Relaxed structures from a DFT study of these cases:
- N on O's site with added H near the interface of amorphous Al2O3 on bixbyite In2O3(001)
- N on O's site near the interface of amorphous Al2O3 on bixbyite In2O3(001)

They can include metastable forms and reference structures, such as a clean host or a free molecule. Learned potentials proposed many of the starting structures, and made any amorphous part.

A periodic cell (Al44HIn48NO137, charge +1, net moment 1 μB), relaxed in r2SCAN:
231
Lattice="10.1571 0 0 0 10.1571 0 0 0 26.5713" pbc="T T T"
O 6.505 4.051 0.113
O 1.981 4.548 0.254
O 3.897 9.499 0.335
In 2.696 7.794 0.92
In 0.1 4.996 1.039
In 0.226 9.853 1.034
In 7.896 2.719 1.091
In 7.607 7.782 1.106
In 5.308 0.605 1.223
In 2.719 2.818 1.21
In 5.353 5.456 1.231
O 9.335 1.266 2.079
O 1.212 6.46 2.122
O 6.326 9.129 2.11
O 4.212 4.066 2.228
O 4.019 6.822 2.317
O 9.082 8.683 2.445
O 1.732 9.195 2.388
O 3.676 1.371 2.522
O 8.768 4.162 2.452
O 6.804 6.368 2.493
O 6.522 1.771 2.608
O 1.402 3.654 2.679
In 7.842 0.149 3.293
In 2.669 5.279 3.292
In 0.492 7.791 3.612
In 5.531 7.801 3.626
In 4.931 2.7 3.739
In 9.991 2.703 3.653
In 2.67 0.195 3.952
In 7.82 5.26 4.007
O 4.018 8.765 4.726
O 1.358 1.743 4.836
O 6.46 3.716 4.791
O 9.123 6.843 4.785
O 6.803 9.229 4.836
O 8.754 1.296 4.85
O 3.688 4.19 4.92
O 1.743 6.383 4.867
O 4.106 1.361 5.249
O 9.204 4.056 5.236
O 6.356 6.486 5.188
O 1.251 9.151 5.172
In 0.15 0.518 6.194
In 2.689 2.729 6.21
In 7.772 2.716 6.192
In 5.274 4.971 6.162
In 0.149 5.614 6.186
In 2.679 7.842 6.157
In 7.77 7.817 6.179
In 5.237 9.995 6.181
O 4.149 6.496 7.125
O 6.356 1.377 7.167
O 1.215 4.091 7.227
O 9.193 9.146 7.166
O 6.772 4.168 7.527
O 8.735 6.386 7.549
O 3.648 9.23 7.533
O 1.703 1.284 7.586
O 9.089 1.753 7.634
O 1.335 6.892 7.599
O 6.417 8.765 7.606
N 3.959 3.637 7.779
In 2.688 5.386 8.297
In 7.752 0.17 8.385
In 0.481 2.668 8.736
In 4.876 7.823 8.741
In 5.59 2.694 8.785
In 9.937 7.81 8.751
In 2.669 0.163 9.106
In 7.773 5.267 9.075
H 2.825 3.464 9.504
O 6.395 6.816 9.833
O 6.79 1.284 9.936
O 9.232 3.704 9.921
O 2.025 3.909 9.859
O 3.602 6.401 9.926
O 1.319 8.755 9.89
O 8.699 9.21 9.933
O 3.973 1.737 9.984
O 6.431 4.062 10.301
O 9.181 6.443 10.334
O 4.089 9.157 10.312
O 1.221 1.344 10.384
In 5.2 0.522 11.331
In 7.791 2.687 11.288
In 5.227 5.573 11.262
In 2.681 7.825 11.296
In 7.694 7.791 11.287
In 0.096 9.967 11.32
In 0.011 4.92 11.432
In 2.632 2.508 11.55
O 4.11 3.99 12.162
O 6.267 9.123 12.242
O 1.221 6.411 12.327
O 9.161 1.356 12.389
O 6.407 1.804 12.635
O 6.778 6.348 12.603
O 9.08 8.746 12.649
O 1.278 3.656 12.712
O 8.677 4.091 12.686
O 4.019 6.852 12.661
O 1.677 9.168 12.675
O 3.64 1.235 12.924
In 2.73 5.261 13.372
In 7.652 0.116 13.454
In 0.389 7.723 13.82
In 4.937 2.726 13.896
In 5.498 7.722 13.943
In 9.945 2.702 13.966
In 7.824 5.309 14.189
In 2.549 0.007 14.344
O 3.748 4.188 14.8
O 8.899 6.975 14.877
O 6.971 8.935 14.892
O 4.156 8.992 15.033
O 1.055 1.402 15.083
O 6.695 3.552 15.114
O 8.671 1.121 15.211
O 5.802 1.204 15.206
O 2.12 6.285 15.225
O 9.32 4.168 15.344
O 6.052 6.107 15.257
O 1.086 8.894 15.455
Al 7.237 1.981 15.811
Al 8.003 8.073 15.969
Al 4.779 0.104 16.106
Al 10.13 0.171 16.115
O 3.333 1.127 16.266
Al 6.032 4.727 16.303
Al 3.039 4.908 16.28
O 1.579 3.858 16.416
Al 1.918 2.082 16.738
Al 0.039 4.766 16.737
Al 1.676 7.287 16.676
O 9.131 9.063 16.941
O 4.613 4.073 17.11
O 0.108 6.499 17.197
O 7.474 4.86 17.405
O 7.063 7.577 17.358
O 0.629 1.075 17.54
O 7.298 2.05 17.565
O 2.849 6.109 17.625
O 5.588 9.877 17.592
O 1.471 8.497 18.02
O 9.765 3.929 18.33
Al 8.007 3.448 18.437
Al 7.606 6.308 18.415
Al 9.875 8.133 18.378
O 2.452 2.774 18.465
Al 4.172 3.193 18.568
Al 5.863 8.28 18.587
Al 6.513 0.8 18.728
O 4.146 7.981 18.97
Al 0.766 0.704 19.284
O 5.012 1.802 19.372
Al 1.103 3.587 19.364
Al 3.363 6.215 19.391
O 6.221 6.588 19.406
Al 2.608 8.714 19.35
O 8.915 6.948 19.456
O 6.828 9.395 19.607
O 9.753 9.533 19.617
O 6.932 3.908 19.725
O 4.295 4.565 19.652
O 2.468 0.267 19.759
O 7.725 1.447 20.03
O 0.315 2.192 20.178
O 1.893 4.876 20.262
O 2.111 7.321 20.293
Al 5.953 5.316 20.603
Al 8.246 9.834 20.664
Al 3.946 1.016 20.77
Al 6.506 2.568 20.921
O 4.3 6.264 21.214
Al 8.581 6.785 21.262
Al 3.705 4.25 21.424
O 3.116 2.485 21.505
Al 9.287 2.273 21.576
Al 1.674 6.172 21.64
O 5.553 1.226 21.729
O 7.323 5.678 21.738
O 5.462 3.947 21.791
O 7.915 8.374 21.8
O 3.756 9.502 21.765
O 9.183 0.542 22.017
O 10.067 6.12 22.004
O 7.779 2.954 22.103
Al 4.006 7.726 22.188
O 0.171 3.396 22.513
O 2.518 4.686 22.706
Al 1.853 2.863 22.816
O 1.51 0.981 22.934
O 2.416 7.363 22.856
Al 6.956 4.244 23.081
Al 2.952 0.004 23.194
Al 6.96 8.303 23.339
Al 0.026 0.084 23.392
Al 9.971 4.962 23.404
Al 5.749 1.196 23.473
O 5.236 7.749 23.483
O 0.129 8.579 23.941
O 6.918 10.032 23.974
O 4.125 0.935 24.114
O 6.187 2.74 24.158
O 8.448 4.675 24.17
O 6.138 5.399 24.165
O 7.966 7.382 24.43
Al 1.773 7.721 24.53
O 1.694 3.156 24.599
O 0.869 5.886 24.561
O 2.509 9.37 24.654
O 9.517 1.068 24.773
Al 4.851 6.385 24.875
Al 2.351 4.884 25.129
O 4.132 4.612 25.312
Al 7.506 5.802 25.255
Al 7.947 0.371 25.359
O 3.156 6.837 25.438
Al 9.468 7.782 25.378
Al 0.492 2.265 25.559
Al 5.294 3.297 25.561
Al 3.249 0.495 25.737
O 6.04 6.762 26.277
O 0.892 8.089 26.316
O 8.63 9.164 26.289
O 4.245 2.036 26.42
O 1.615 1.189 26.521
O 6.973 1.192 26.509
O 9.619 3.245 26.543
O 8.809 6.355 26.533

A periodic cell (Al44HIn48NO137, charge +2), relaxed in r2SCAN:
231
Lattice="10.1571 0 0 0 10.1571 0 0 0 26.5713" pbc="T T T"
O 6.674 4.113 0.041
O 2.138 4.535 0.153
O 3.913 9.369 0.308
In 2.65 7.732 0.942
In 0.169 4.951 1.005
In 7.947 2.701 1.138
In 0.22 9.786 1.055
In 2.764 2.743 1.179
In 5.308 5.407 1.174
In 7.624 7.715 1.165
In 5.294 0.511 1.263
O 9.338 1.225 2.058
O 1.215 6.405 2.101
O 6.334 9.072 2.131
O 4.257 3.973 2.182
O 4.001 6.754 2.296
O 1.731 9.129 2.401
O 3.685 1.295 2.53
O 8.814 4.146 2.454
O 6.768 6.29 2.49
O 9.095 8.636 2.462
O 6.539 1.722 2.592
O 1.408 3.622 2.563
In 7.851 0.105 3.321
In 2.69 5.218 3.286
In 10.037 2.673 3.647
In 0.499 7.737 3.648
In 4.95 2.651 3.749
In 5.525 7.724 3.654
In 2.683 0.135 3.984
In 7.812 5.212 4.027
O 4.021 8.7 4.739
O 8.8 1.261 4.83
O 1.394 1.72 4.816
O 6.473 3.665 4.802
O 1.744 6.338 4.848
O 9.117 6.796 4.789
O 6.809 9.17 4.836
O 3.682 4.131 4.856
O 9.253 4.024 5.213
O 6.335 6.416 5.215
O 1.268 9.106 5.196
O 4.122 1.312 5.256
In 0.173 0.493 6.211
In 2.724 2.707 6.228
In 7.835 2.688 6.176
In 5.231 4.895 6.223
In 0.173 5.577 6.217
In 2.688 7.758 6.197
In 7.769 7.771 6.199
In 5.25 9.954 6.192
O 6.414 1.347 7.126
O 1.257 4.037 7.209
O 4.133 6.456 7.182
O 9.201 9.116 7.168
O 6.894 4.171 7.5
O 8.753 6.369 7.547
O 3.641 9.197 7.533
O 1.708 1.28 7.577
O 9.124 1.726 7.637
O 1.359 6.81 7.639
O 6.417 8.749 7.611
N 4.046 3.642 7.737
In 7.766 0.153 8.395
In 2.705 5.247 8.459
In 5.752 2.747 8.69
In 0.482 2.717 8.77
In 4.872 7.818 8.755
In 9.952 7.782 8.755
In 2.587 0.099 9.071
H 3.567 2.557 9.124
In 7.788 5.285 9.103
O 3.839 1.857 9.776
O 6.414 6.848 9.843
O 6.715 1.281 9.929
O 9.106 3.672 9.88
O 1.309 8.738 9.904
O 8.713 9.225 9.94
O 1.7 4.127 10.018
O 3.632 6.453 9.969
O 6.391 4.087 10.296
O 9.195 6.452 10.336
O 4.066 9.266 10.314
O 1.224 1.357 10.362
In 7.785 2.737 11.298
In 0.127 4.904 11.328
In 5.241 5.619 11.28
In 7.727 7.796 11.3
In 2.682 7.855 11.327
In 0.094 10.003 11.326
In 5.211 0.528 11.371
In 2.578 2.683 11.441
O 4.105 4.045 12.157
O 6.288 9.135 12.249
O 1.231 6.456 12.346
O 9.16 1.391 12.388
O 6.405 1.835 12.616
O 6.792 6.37 12.616
O 8.746 4.14 12.666
O 4.028 6.902 12.688
O 9.089 8.773 12.663
O 1.673 9.221 12.669
O 3.627 1.319 12.797
O 1.329 3.687 12.821
In 2.726 5.312 13.402
In 7.675 0.147 13.451
In 4.924 2.792 13.842
In 0.402 7.75 13.828
In 5.502 7.766 13.95
In 9.954 2.757 13.969
In 7.87 5.341 14.18
In 2.534 0.098 14.296
O 3.864 4.328 14.826
O 8.919 7.006 14.909
O 6.962 8.989 14.893
O 4.145 9.097 14.997
O 1.056 1.452 15.106
O 6.71 3.607 15.068
O 8.669 1.157 15.208
O 5.793 1.292 15.167
O 2.102 6.329 15.247
O 6.105 6.187 15.279
O 9.336 4.194 15.396
O 1.096 8.945 15.451
Al 7.242 2.042 15.789
Al 7.982 8.103 15.954
Al 4.761 0.212 16.065
Al 10.126 0.205 16.117
Al 5.994 4.753 16.247
O 3.332 1.228 16.292
Al 3.078 4.99 16.299
O 1.626 3.931 16.456
Al 1.703 7.368 16.673
Al 1.895 2.141 16.768
Al 0.068 4.811 16.775
O 9.111 9.088 16.931
O 4.619 4.11 17.155
O 0.163 6.541 17.26
O 7.444 4.894 17.379
O 7.026 7.647 17.358
O 5.623 9.998 17.525
O 0.595 1.126 17.555
O 7.308 2.117 17.552
O 3.017 6.261 17.597
O 1.423 8.584 18
Al 9.828 8.131 18.346
Al 8.004 3.519 18.427
O 9.775 3.989 18.39
Al 7.441 6.322 18.391
O 2.404 2.822 18.534
Al 5.851 8.444 18.481
Al 4.128 3.235 18.594
Al 6.52 0.88 18.702
O 4.169 8.226 18.959
Al 0.713 0.719 19.29
Al 3.773 6.422 19.294
O 5.932 6.514 19.25
Al 2.56 8.766 19.307
O 4.998 1.848 19.389
O 8.749 6.957 19.44
Al 1.073 3.591 19.481
O 6.812 9.439 19.575
O 9.719 9.519 19.633
O 6.902 3.956 19.721
O 4.181 4.591 19.71
O 2.412 0.292 19.782
O 7.696 1.474 20.023
O 2.171 7.255 20.124
O 0.258 2.182 20.227
Al 5.868 5.293 20.607
O 1.792 4.714 20.654
Al 8.207 9.873 20.653
Al 3.914 1.013 20.764
Al 6.473 2.572 20.899
O 4.355 6.344 21.209
Al 8.463 6.814 21.241
Al 1.509 6.312 21.447
O 3.072 2.427 21.537
Al 3.593 4.225 21.484
Al 9.28 2.29 21.642
O 5.538 1.204 21.722
O 5.409 3.928 21.783
O 7.188 5.741 21.756
O 7.855 8.407 21.796
O 3.709 9.483 21.763
O 9.116 0.553 22.049
O 9.953 6.149 21.962
O 7.756 3.003 22.078
Al 3.958 7.732 22.189
O 0.181 3.381 22.622
O 2.318 7.298 22.747
Al 1.878 2.791 22.914
O 1.453 0.922 22.962
Al 6.837 4.214 23.07
O 2.803 4.465 23.077
Al 2.907 10.133 23.187
Al 6.956 8.321 23.347
Al 10.121 0.042 23.402
Al 9.874 4.967 23.382
Al 5.706 1.163 23.459
O 5.211 7.807 23.495
O 0.058 8.527 23.939
O 6.892 10.025 24.003
O 4.094 0.874 24.122
O 6.153 2.714 24.136
O 8.315 4.692 24.131
O 5.929 5.342 24.228
O 7.871 7.315 24.448
O 0.845 5.8 24.504
Al 1.708 7.616 24.478
O 2.51 9.249 24.611
O 1.74 2.988 24.692
O 9.489 1.016 24.809
Al 2.451 4.775 24.923
Al 4.884 6.631 24.879
O 3.155 6.704 25.278
Al 7.909 0.362 25.393
Al 7.428 5.692 25.363
Al 9.394 7.741 25.385
Al 0.505 2.157 25.593
O 4.242 4.471 25.603
Al 3.242 0.375 25.731
Al 5.444 3.104 25.686
O 6.023 6.79 26.296
O 0.874 8.001 26.284
O 8.58 9.136 26.313
O 4.28 1.902 26.45
O 1.622 1.065 26.549
O 6.914 1.293 26.46
O 9.681 3.224 26.542
O 8.794 6.309 26.537

A periodic cell (Al44HIn48NO137, charge +2), relaxed in r2SCAN:
231
Lattice="10.1571 0 0 0 10.1571 0 0 0 26.5713" pbc="T T T"
O 6.647 4.112 0.033
O 2.059 4.535 0.162
O 3.892 9.408 0.304
In 2.651 7.75 0.906
In 0.133 4.971 0.983
In 7.924 2.704 1.109
In 7.6 7.728 1.144
In 0.21 9.794 1.052
In 5.28 0.539 1.231
In 2.734 2.768 1.171
In 5.308 5.423 1.169
O 9.326 1.232 2.066
O 1.196 6.42 2.089
O 6.305 9.086 2.119
O 4.24 3.995 2.157
O 3.994 6.786 2.283
O 8.793 4.154 2.442
O 1.721 9.139 2.407
O 3.667 1.321 2.522
O 6.757 6.311 2.491
O 9.074 8.644 2.457
O 6.522 1.741 2.571
O 1.415 3.614 2.622
In 2.672 5.264 3.243
In 7.808 0.108 3.284
In 9.995 2.692 3.634
In 0.485 7.739 3.628
In 4.961 2.678 3.712
In 5.507 7.746 3.651
In 2.686 0.146 3.974
In 7.802 5.224 4.015
O 8.715 1.29 4.798
O 6.471 3.676 4.804
O 3.718 4.218 4.795
O 1.735 6.361 4.845
O 9.102 6.811 4.787
O 4.009 8.725 4.758
O 6.789 9.186 4.838
O 1.332 1.7 4.881
O 4.108 1.358 5.233
O 9.228 4.03 5.22
O 6.326 6.428 5.208
O 1.259 9.117 5.197
In 0.032 0.43 6.071
In 2.7 2.855 6.055
In 7.813 2.711 6.214
In 5.257 4.912 6.227
In 0.152 5.601 6.209
In 2.683 7.768 6.21
In 7.734 7.767 6.206
In 5.231 9.992 6.21
O 6.427 1.355 7.159
O 1.24 4.052 7.172
O 4.137 6.469 7.177
O 9.18 9.098 7.16
O 6.852 4.139 7.539
O 8.732 6.362 7.55
O 9.278 1.676 7.579
O 1.353 6.811 7.638
O 6.4 8.759 7.616
O 3.616 9.211 7.561
N 4.042 3.679 7.664
O 2.177 1.586 7.804
H 2.887 2.113 8.241
In 7.775 0.154 8.41
In 2.708 5.242 8.452
In 5.595 2.706 8.785
In 0.489 2.754 8.793
In 4.882 7.788 8.768
In 9.953 7.761 8.771
In 7.772 5.262 9.113
In 2.696 0.043 9.232
O 6.429 6.831 9.849
O 6.806 1.289 9.928
O 9.098 3.664 9.871
O 1.327 8.706 9.921
O 8.738 9.202 9.931
O 4.01 1.706 9.958
O 1.701 4.125 10
O 3.642 6.393 9.975
O 1.237 1.331 10.334
O 6.38 4.071 10.313
O 9.201 6.43 10.34
O 4.127 9.111 10.372
In 7.789 2.72 11.301
In 0.136 4.882 11.335
In 5.255 5.604 11.303
In 7.733 7.79 11.306
In 0.111 9.99 11.335
In 5.209 0.536 11.357
In 2.669 2.669 11.372
In 2.685 7.785 11.352
O 4.129 4.034 12.18
O 6.299 9.141 12.246
O 9.182 1.378 12.387
O 1.234 6.423 12.365
O 6.421 1.824 12.632
O 6.806 6.367 12.626
O 8.758 4.125 12.664
O 4.036 6.861 12.714
O 9.101 8.76 12.664
O 1.688 9.194 12.671
O 1.358 3.643 12.773
O 3.62 1.312 12.858
In 7.681 0.145 13.447
In 2.728 5.264 13.414
In 0.415 7.739 13.834
In 4.927 2.762 13.858
In 9.986 2.74 13.956
In 5.504 7.759 13.954
In 7.88 5.322 14.182
In 2.545 0.087 14.3
O 3.876 4.309 14.845
O 8.926 6.996 14.911
O 6.977 8.973 14.887
O 4.151 9.078 15.017
O 1.067 1.442 15.118
O 6.721 3.591 15.077
O 8.681 1.144 15.208
O 5.808 1.269 15.183
O 6.116 6.173 15.279
O 2.107 6.313 15.251
O 9.359 4.186 15.381
O 1.104 8.934 15.456
Al 7.256 2.026 15.793
Al 7.992 8.095 15.96
Al 4.765 0.198 16.08
Al 10.134 0.199 16.121
O 3.343 1.218 16.314
Al 6.003 4.739 16.251
Al 3.086 4.98 16.309
O 1.634 3.92 16.462
Al 1.708 7.359 16.674
Al 1.904 2.13 16.776
Al 0.077 4.801 16.773
O 9.119 9.082 16.936
O 4.63 4.106 17.167
O 0.165 6.534 17.254
O 7.458 4.883 17.379
O 7.034 7.634 17.358
O 5.632 9.981 17.535
O 0.601 1.117 17.563
O 7.321 2.103 17.556
O 3.015 6.251 17.604
O 1.43 8.573 18.004
Al 8.012 3.507 18.43
O 9.783 3.982 18.389
Al 7.456 6.312 18.393
Al 9.835 8.128 18.352
O 2.411 2.816 18.541
Al 5.859 8.425 18.491
Al 4.135 3.228 18.6
Al 6.528 0.867 18.706
O 4.174 8.213 18.963
Al 0.718 0.713 19.297
Al 3.765 6.414 19.303
O 5.95 6.511 19.256
Al 2.567 8.762 19.311
O 5.005 1.839 19.391
O 8.762 6.954 19.441
Al 1.079 3.587 19.484
O 6.82 9.428 19.579
O 9.725 9.513 19.64
O 6.907 3.945 19.719
O 4.188 4.588 19.713
O 2.418 0.287 19.786
O 7.7 1.465 20.028
O 2.174 7.254 20.13
O 0.263 2.178 20.229
Al 5.876 5.286 20.604
O 1.798 4.715 20.653
Al 8.208 9.865 20.661
Al 3.92 1.012 20.766
Al 6.476 2.565 20.9
O 4.357 6.338 21.211
Al 8.471 6.815 21.242
O 3.079 2.43 21.538
Al 3.602 4.227 21.491
Al 1.518 6.309 21.454
Al 9.285 2.284 21.642
O 5.54 1.202 21.726
O 7.207 5.726 21.742
O 5.416 3.925 21.782
O 7.846 8.399 21.802
O 3.716 9.479 21.767
O 9.962 6.153 21.962
O 9.118 0.547 22.05
O 7.761 2.992 22.08
Al 3.965 7.727 22.199
O 0.185 3.383 22.615
O 2.325 7.298 22.756
O 1.452 0.927 22.948
Al 1.879 2.794 22.91
Al 6.858 4.215 23.062
O 2.797 4.471 23.081
Al 2.906 10.137 23.181
Al 10.127 0.04 23.4
Al 9.886 4.969 23.377
Al 6.934 8.308 23.352
Al 5.703 1.168 23.465
O 5.196 7.781 23.514
O 0.06 8.524 23.933
O 6.879 10.019 24
O 4.085 0.886 24.116
O 6.146 2.721 24.14
O 8.338 4.684 24.131
O 5.979 5.358 24.19
O 7.882 7.319 24.441
O 0.843 5.811 24.506
Al 1.706 7.633 24.477
O 2.486 9.277 24.612
O 1.731 2.986 24.691
O 9.485 1.01 24.805
Al 2.424 4.774 24.948
Al 4.851 6.546 24.887
Al 7.434 5.705 25.335
O 3.131 6.755 25.321
Al 7.905 0.349 25.383
Al 9.396 7.744 25.379
Al 0.487 2.164 25.589
Al 5.386 3.179 25.645
O 4.225 4.553 25.574
Al 3.222 0.407 25.721
O 6.02 6.786 26.284
O 0.857 8.023 26.291
O 8.575 9.129 26.308
O 4.261 1.948 26.43
O 6.925 1.249 26.477
O 9.653 3.22 26.538
O 8.786 6.313 26.533
O 1.604 1.082 26.554

A periodic cell (Al44HIn48NO137, charge +2), relaxed in r2SCAN:
231
Lattice="10.1571 0 0 0 10.1571 0 0 0 26.5713" pbc="T T T"
O 6.667 4.114 0.044
O 2.148 4.528 0.151
O 3.913 9.37 0.304
In 2.65 7.731 0.938
In 0.171 4.953 1.008
In 7.945 2.703 1.135
In 0.216 9.788 1.054
In 2.758 2.741 1.193
In 5.304 5.406 1.18
In 7.624 7.717 1.165
In 5.293 0.512 1.259
O 9.331 1.228 2.055
O 1.219 6.404 2.097
O 6.335 9.077 2.126
O 4.247 3.979 2.206
O 4 6.755 2.296
O 1.731 9.126 2.391
O 3.684 1.293 2.528
O 8.81 4.15 2.451
O 6.767 6.291 2.485
O 9.094 8.639 2.46
O 6.536 1.727 2.586
O 1.405 3.626 2.579
In 7.849 0.11 3.325
In 2.694 5.219 3.3
In 0.5 7.737 3.645
In 10.012 2.677 3.654
In 5.528 7.733 3.651
In 4.953 2.642 3.755
In 2.682 0.122 3.976
In 7.811 5.217 4.024
O 4.017 8.694 4.734
O 8.778 1.268 4.838
O 1.374 1.702 4.788
O 6.466 3.67 4.805
O 1.746 6.335 4.846
O 9.119 6.8 4.782
O 6.802 9.181 4.836
O 3.699 4.134 4.903
O 4.114 1.308 5.244
O 9.224 4.022 5.224
O 6.347 6.434 5.203
O 1.266 9.102 5.188
In 0.168 0.486 6.213
In 2.68 2.69 6.182
In 7.798 2.689 6.209
In 5.252 4.917 6.209
In 0.157 5.58 6.211
In 2.691 7.763 6.199
In 7.77 7.776 6.199
In 5.243 9.955 6.202
O 6.37 1.352 7.161
O 1.243 4.039 7.184
O 4.123 6.414 7.177
O 9.198 9.111 7.164
O 6.778 4.141 7.53
O 8.737 6.353 7.54
O 3.651 9.191 7.529
O 1.712 1.265 7.568
O 9.12 1.727 7.621
O 1.343 6.824 7.622
O 6.422 8.741 7.61
N 3.893 3.535 7.837
In 7.771 0.154 8.394
H 3.362 2.95 8.49
In 2.664 5.288 8.451
In 0.486 2.704 8.761
In 5.656 2.69 8.79
In 4.877 7.797 8.752
In 9.955 7.785 8.761
In 2.674 0.148 9.098
In 7.775 5.261 9.094
O 6.424 6.833 9.84
O 6.817 1.281 9.939
O 4.023 1.727 9.947
O 9.112 3.673 9.862
O 1.332 8.758 9.884
O 8.731 9.216 9.934
O 1.7 4.133 9.99
O 3.637 6.416 9.965
O 1.26 1.369 10.345
O 6.393 4.077 10.311
O 9.199 6.444 10.327
O 4.097 9.165 10.312
In 5.195 0.537 11.34
In 7.807 2.728 11.294
In 0.145 4.894 11.31
In 5.254 5.62 11.284
In 2.686 7.839 11.31
In 7.735 7.8 11.288
In 0.125 10.007 11.307
In 2.668 2.687 11.368
O 4.135 4.053 12.172
O 6.291 9.147 12.235
O 1.239 6.448 12.34
O 9.197 1.39 12.38
O 6.427 1.829 12.622
O 6.803 6.38 12.62
O 9.101 8.777 12.65
O 8.769 4.139 12.658
O 4.032 6.896 12.687
O 1.686 9.214 12.663
O 1.37 3.67 12.778
O 3.624 1.331 12.857
In 7.687 0.157 13.424
In 2.736 5.297 13.394
In 4.933 2.781 13.838
In 0.417 7.756 13.809
In 9.996 2.757 13.943
In 5.5 7.781 13.932
In 7.885 5.336 14.167
In 2.544 0.103 14.287
O 3.903 4.353 14.834
O 8.926 7.014 14.899
O 6.977 8.99 14.874
O 4.149 9.095 15.011
O 1.067 1.454 15.114
O 6.722 3.606 15.064
O 8.68 1.153 15.2
O 5.803 1.288 15.181
O 2.102 6.324 15.242
O 6.124 6.197 15.273
O 9.356 4.196 15.378
O 1.099 8.944 15.447
Al 7.258 2.039 15.783
Al 7.987 8.106 15.95
Al 4.76 0.216 16.075
Al 10.129 0.21 16.111
Al 5.988 4.75 16.23
O 3.342 1.235 16.319
Al 3.083 4.998 16.296
O 1.637 3.932 16.452
Al 1.7 7.378 16.657
Al 1.898 2.14 16.77
Al 0.078 4.812 16.764
O 9.112 9.091 16.929
O 4.624 4.117 17.161
O 0.159 6.545 17.245
O 7.025 7.647 17.35
O 7.444 4.894 17.368
O 7.32 2.114 17.55
O 5.629 9.994 17.529
O 0.594 1.127 17.556
O 3.013 6.266 17.595
O 1.422 8.582 17.997
Al 9.828 8.136 18.343
Al 8.005 3.524 18.418
O 9.778 3.994 18.381
Al 7.443 6.32 18.382
O 2.401 2.826 18.536
Al 5.852 8.44 18.483
Al 4.127 3.235 18.59
Al 6.527 0.879 18.7
O 4.169 8.226 18.961
O 5.938 6.518 19.248
Al 0.712 0.722 19.289
Al 3.765 6.423 19.293
Al 2.559 8.768 19.303
O 5.002 1.851 19.388
O 8.75 6.957 19.434
Al 1.07 3.595 19.478
O 6.817 9.437 19.574
O 9.72 9.521 19.634
O 6.906 3.959 19.717
O 4.18 4.594 19.707
O 2.412 0.293 19.78
O 7.696 1.473 20.027
O 2.167 7.259 20.124
O 0.255 2.186 20.225
Al 5.867 5.295 20.601
O 1.79 4.718 20.652
Al 8.208 9.873 20.654
Al 3.912 1.015 20.761
Al 6.469 2.573 20.894
O 4.353 6.347 21.205
Al 8.46 6.813 21.236
Al 1.505 6.314 21.447
O 3.069 2.429 21.534
Al 3.591 4.227 21.48
Al 9.273 2.291 21.637
O 5.534 1.206 21.72
O 5.406 3.93 21.779
O 7.184 5.742 21.755
O 7.855 8.406 21.794
O 3.706 9.485 21.763
O 9.115 0.554 22.049
O 9.949 6.15 21.961
O 7.751 3.005 22.076
Al 3.955 7.734 22.186
O 0.175 3.382 22.62
O 2.316 7.299 22.748
Al 1.873 2.793 22.908
O 1.452 0.923 22.96
Al 6.831 4.215 23.067
O 2.8 4.466 23.073
Al 2.906 10.136 23.187
Al 6.954 8.323 23.344
Al 10.12 0.044 23.401
Al 9.868 4.967 23.381
Al 5.704 1.165 23.457
O 5.208 7.81 23.493
O 0.053 8.528 23.938
O 6.891 10.027 24
O 4.093 0.875 24.124
O 6.149 2.716 24.134
O 8.308 4.695 24.13
O 5.918 5.341 24.231
O 7.865 7.316 24.448
O 0.843 5.797 24.503
Al 1.704 7.618 24.478
O 2.505 9.252 24.611
O 1.737 2.989 24.687
O 9.488 1.019 24.81
Al 2.447 4.774 24.917
Al 4.88 6.64 24.88
O 3.152 6.706 25.28
Al 7.906 0.366 25.39
Al 7.423 5.695 25.364
Al 9.389 7.744 25.384
Al 0.505 2.159 25.592
O 4.239 4.469 25.597
Al 3.238 0.378 25.731
Al 5.444 3.099 25.687
O 6.018 6.79 26.297
O 0.87 8 26.281
O 8.576 9.14 26.311
O 1.619 1.068 26.55
O 6.909 1.302 26.451
O 4.274 1.907 26.453
O 9.684 3.23 26.543
O 8.791 6.31 26.536
